Relaxed structures from a DFT study of CO2 adsorbed on Si-terminated CoSi2(111)

They can include metastable forms and reference structures, such as a clean host or a free molecule. Learned potentials proposed many of the starting structures, and made any amorphous part.

A slab (CCo36O2Si72), relaxed in rev-vdW-DF2 with the first 54 atoms held:
111
Lattice="11.3475 0 0 -5.6737 9.8272 0 0 0 27.5" pbc="T T F"
Si 0 2.184 6
Si 3.783 2.184 6
Si 7.565 2.184 6
Si -1.891 5.46 6
Si 1.891 5.46 6
Si 5.674 5.46 6
Si -3.782 8.735 6
Si 0 8.735 6
Si 3.783 8.735 6
Co 1.891 1.092 6.772
Co 5.674 1.092 6.772
Co 9.456 1.092 6.772
Co 0 4.368 6.772
Co 3.783 4.368 6.772
Co 7.565 4.368 6.772
Co -1.891 7.643 6.772
Co 1.891 7.643 6.772
Co 5.674 7.643 6.772
Si 0 0 7.544
Si 3.783 0 7.544
Si 7.565 0 7.544
Si -1.891 3.276 7.544
Si 1.891 3.276 7.544
Si 5.674 3.276 7.544
Si -3.783 6.552 7.544
Si 0 6.552 7.544
Si 3.783 6.552 7.544
Si 1.891 1.092 9.088
Si 5.674 1.092 9.088
Si 9.456 1.092 9.088
Si 0 4.368 9.088
Si 3.783 4.368 9.088
Si 7.565 4.368 9.088
Si -1.891 7.643 9.088
Si 1.891 7.643 9.088
Si 5.674 7.643 9.088
Co 0 0 9.861
Co 3.783 0 9.861
Co 7.565 0 9.861
Co -1.891 3.276 9.861
Co 1.891 3.276 9.861
Co 5.674 3.276 9.861
Co -3.783 6.552 9.861
Co 0 6.552 9.861
Co 3.783 6.552 9.861
Si 0 2.184 10.633
Si 3.783 2.184 10.633
Si 7.565 2.184 10.633
Si -1.891 5.46 10.633
Si 1.891 5.46 10.633
Si 5.674 5.46 10.633
Si -3.782 8.735 10.633
Si 0 8.735 10.633
Si 3.783 8.735 10.633
Si -1.854 3.26 12.196
Si 1.92 3.256 12.187
Si 5.704 3.257 12.192
Si -3.752 6.532 12.194
Si 0.029 6.531 12.187
Si 3.813 6.531 12.194
Si -5.643 9.807 12.194
Si -1.865 9.805 12.191
Si 1.923 9.807 12.191
Co 0.033 2.159 12.941
Co 3.809 2.165 12.934
Co 7.594 2.167 12.935
Co -1.867 5.449 12.943
Co 1.92 5.442 12.94
Co 5.702 5.441 12.941
Co -3.756 8.716 12.937
Co 0.027 8.717 12.935
Co 3.81 8.718 12.94
Si 1.917 1.08 13.717
Si 5.699 1.079 13.699
Si 9.483 1.079 13.713
Si 3.799 4.349 13.699
Si 0.022 4.351 13.702
Si 7.591 4.354 13.714
Si -1.865 7.629 13.717
Si 1.909 7.625 13.7
Si 5.696 7.629 13.715
Si 3.823 2.15 15.242
Si 7.584 2.165 15.247
Si 0.015 8.745 15.244
Si 0.035 2.175 15.269
Si 1.899 5.435 15.258
Si 5.694 5.441 15.258
Si -1.859 5.453 15.27
Si -3.756 8.722 15.25
Si 3.802 8.719 15.257
Co 1.917 1.077 16.025
Co 5.703 1.083 16.005
Co 9.483 1.076 16.018
Co 3.788 4.336 15.993
Co 0.019 4.355 16.047
Co 7.587 4.359 16.018
Co -1.868 7.633 16.027
Co 1.89 7.625 15.995
Co 5.698 7.63 16.017
Si 9.444 3.245 16.657
Si 5.685 3.268 16.693
Si -3.769 6.545 16.7
Si 3.795 6.538 16.653
Si -5.654 9.812 16.694
Si -1.872 9.818 16.7
Si 1.908 9.81 16.693
Si 1.956 3.205 16.779
Si -0.008 6.613 16.782
C 0.511 4.642 17.827
O 1.37 3.83 18.396
O 0.238 5.791 18.397

A slab (CCo36O2Si72), relaxed in rev-vdW-DF2 with the first 54 atoms held:
111
Lattice="11.3475 0 0 -5.6737 9.8272 0 0 0 27.5" pbc="T T F"
Si 0 2.184 6
Si 3.783 2.184 6
Si 7.565 2.184 6
Si -1.891 5.46 6
Si 1.891 5.46 6
Si 5.674 5.46 6
Si -3.782 8.735 6
Si 0 8.735 6
Si 3.783 8.735 6
Co 1.891 1.092 6.772
Co 5.674 1.092 6.772
Co 9.456 1.092 6.772
Co 0 4.368 6.772
Co 3.783 4.368 6.772
Co 7.565 4.368 6.772
Co -1.891 7.643 6.772
Co 1.891 7.643 6.772
Co 5.674 7.643 6.772
Si 0 0 7.544
Si 3.783 0 7.544
Si 7.565 0 7.544
Si -1.891 3.276 7.544
Si 1.891 3.276 7.544
Si 5.674 3.276 7.544
Si -3.783 6.552 7.544
Si 0 6.552 7.544
Si 3.783 6.552 7.544
Si 1.891 1.092 9.088
Si 5.674 1.092 9.088
Si 9.456 1.092 9.088
Si 0 4.368 9.088
Si 3.783 4.368 9.088
Si 7.565 4.368 9.088
Si -1.891 7.643 9.088
Si 1.891 7.643 9.088
Si 5.674 7.643 9.088
Co 0 0 9.861
Co 3.783 0 9.861
Co 7.565 0 9.861
Co -1.891 3.276 9.861
Co 1.891 3.276 9.861
Co 5.674 3.276 9.861
Co -3.783 6.552 9.861
Co 0 6.552 9.861
Co 3.783 6.552 9.861
Si 0 2.184 10.633
Si 3.783 2.184 10.633
Si 7.565 2.184 10.633
Si -1.891 5.46 10.633
Si 1.891 5.46 10.633
Si 5.674 5.46 10.633
Si -3.782 8.735 10.633
Si 0 8.735 10.633
Si 3.783 8.735 10.633
Si -1.856 3.259 12.189
Si 1.93 3.259 12.194
Si 5.703 3.259 12.185
Si -3.757 6.528 12.197
Si 0.039 6.529 12.192
Si 3.816 6.527 12.194
Si -5.639 9.807 12.191
Si -1.858 9.817 12.196
Si 1.924 9.806 12.189
Co 0.032 2.166 12.931
Co 7.596 2.166 12.932
Co -1.857 5.443 12.932
Co 1.923 5.441 12.941
Co -3.753 8.718 12.939
Co 0.031 8.714 12.931
Co 3.814 8.717 12.931
Co 3.813 2.176 12.957
Co 5.695 5.437 12.957
Si 1.919 1.079 13.713
Si 5.701 1.081 13.689
Si 9.485 1.076 13.699
Si 0.027 4.35 13.711
Si 7.588 4.35 13.69
Si -1.865 7.629 13.706
Si 1.92 7.629 13.71
Si 5.699 7.626 13.714
Si 3.803 4.356 13.751
Si 0.017 2.162 15.238
Si 7.617 2.154 15.246
Si -1.86 5.444 15.246
Si 0.029 8.716 15.245
Si 3.811 8.732 15.238
Si 3.818 2.201 15.287
Si 1.909 5.449 15.259
Si 5.676 5.42 15.288
Si -3.753 8.718 15.258
Co 1.92 1.076 16.016
Co 5.709 1.081 15.973
Co 9.493 1.071 16.005
Co 7.591 4.342 15.974
Co 0.023 4.354 16.017
Co -1.861 7.626 16.008
Co 1.915 7.63 16.017
Co 5.701 7.626 16.017
Co 3.758 4.382 16.151
Si 1.856 3.23 16.677
Si 5.741 3.236 16.737
Si -1.876 3.263 16.69
Si -3.755 6.529 16.672
Si 0.014 6.543 16.706
Si 3.804 6.606 16.676
Si -5.651 9.814 16.703
Si -1.858 9.814 16.672
Si 1.911 9.82 16.69
C 4.025 4.233 18.131
O 5.2 3.55 18.345
O 3.35 4.63 19.052

A slab (CCo36O2Si72), relaxed in rev-vdW-DF2 with the first 54 atoms held:
111
Lattice="11.3475 0 0 -5.6737 9.8272 0 0 0 27.5" pbc="T T F"
Si 0 2.184 6
Si 3.783 2.184 6
Si 7.565 2.184 6
Si -1.891 5.46 6
Si 1.891 5.46 6
Si 5.674 5.46 6
Si -3.782 8.735 6
Si 0 8.735 6
Si 3.783 8.735 6
Co 1.891 1.092 6.772
Co 5.674 1.092 6.772
Co 9.456 1.092 6.772
Co 0 4.368 6.772
Co 3.783 4.368 6.772
Co 7.565 4.368 6.772
Co -1.891 7.643 6.772
Co 1.891 7.643 6.772
Co 5.674 7.643 6.772
Si 0 0 7.544
Si 3.783 0 7.544
Si 7.565 0 7.544
Si -1.891 3.276 7.544
Si 1.891 3.276 7.544
Si 5.674 3.276 7.544
Si -3.783 6.552 7.544
Si 0 6.552 7.544
Si 3.783 6.552 7.544
Si 1.891 1.092 9.088
Si 5.674 1.092 9.088
Si 9.456 1.092 9.088
Si 0 4.368 9.088
Si 3.783 4.368 9.088
Si 7.565 4.368 9.088
Si -1.891 7.643 9.088
Si 1.891 7.643 9.088
Si 5.674 7.643 9.088
Co 0 0 9.861
Co 3.783 0 9.861
Co 7.565 0 9.861
Co -1.891 3.276 9.861
Co 1.891 3.276 9.861
Co 5.674 3.276 9.861
Co -3.783 6.552 9.861
Co 0 6.552 9.861
Co 3.783 6.552 9.861
Si 0 2.184 10.633
Si 3.783 2.184 10.633
Si 7.565 2.184 10.633
Si -1.891 5.46 10.633
Si 1.891 5.46 10.633
Si 5.674 5.46 10.633
Si -3.782 8.735 10.633
Si 0 8.735 10.633
Si 3.783 8.735 10.633
Si -1.855 3.254 12.193
Si 1.927 3.255 12.193
Si 5.71 3.255 12.193
Si -3.746 6.53 12.193
Si 0.036 6.53 12.193
Si 3.818 6.53 12.193
Si -5.638 9.806 12.193
Si -1.855 9.806 12.193
Si 1.927 9.806 12.193
Co 0.033 2.165 12.938
Co 3.815 2.165 12.937
Co 7.598 2.165 12.938
Co -1.858 5.44 12.938
Co 1.924 5.44 12.938
Co 5.707 5.44 12.938
Co -3.75 8.716 12.937
Co 0.033 8.716 12.938
Co 3.815 8.716 12.938
Si 1.919 1.076 13.713
Si 5.701 1.076 13.712
Si 9.484 1.076 13.713
Si 0.028 4.351 13.714
Si 3.81 4.351 13.714
Si 7.592 4.351 13.712
Si -1.864 7.627 13.711
Si 1.919 7.627 13.713
Si 5.701 7.627 13.713
Si 0.029 2.167 15.256
Si 3.811 2.167 15.254
Si 7.594 2.167 15.256
Si -1.862 5.442 15.256
Si 1.92 5.442 15.256
Si 5.703 5.443 15.256
Si -3.754 8.718 15.255
Si 0.029 8.718 15.256
Si 3.812 8.718 15.256
Co 1.919 1.076 16.016
Co 5.7 1.076 16.014
Co 9.485 1.076 16.015
Co 0.027 4.351 16.017
Co 3.81 4.351 16.017
Co 7.592 4.351 16.014
Co -1.864 7.627 16.013
Co 1.919 7.626 16.015
Co 5.701 7.627 16.015
Si -1.87 3.263 16.697
Si 1.914 3.262 16.697
Si 5.697 3.263 16.694
Si -3.76 6.538 16.695
Si 0.021 6.54 16.697
Si 3.805 6.538 16.696
Si -5.651 9.814 16.696
Si -1.869 9.813 16.691
Si 1.914 9.813 16.688
C 5.909 0.817 19.928
O -0.301 9.605 19.9
O 6.443 1.857 19.964
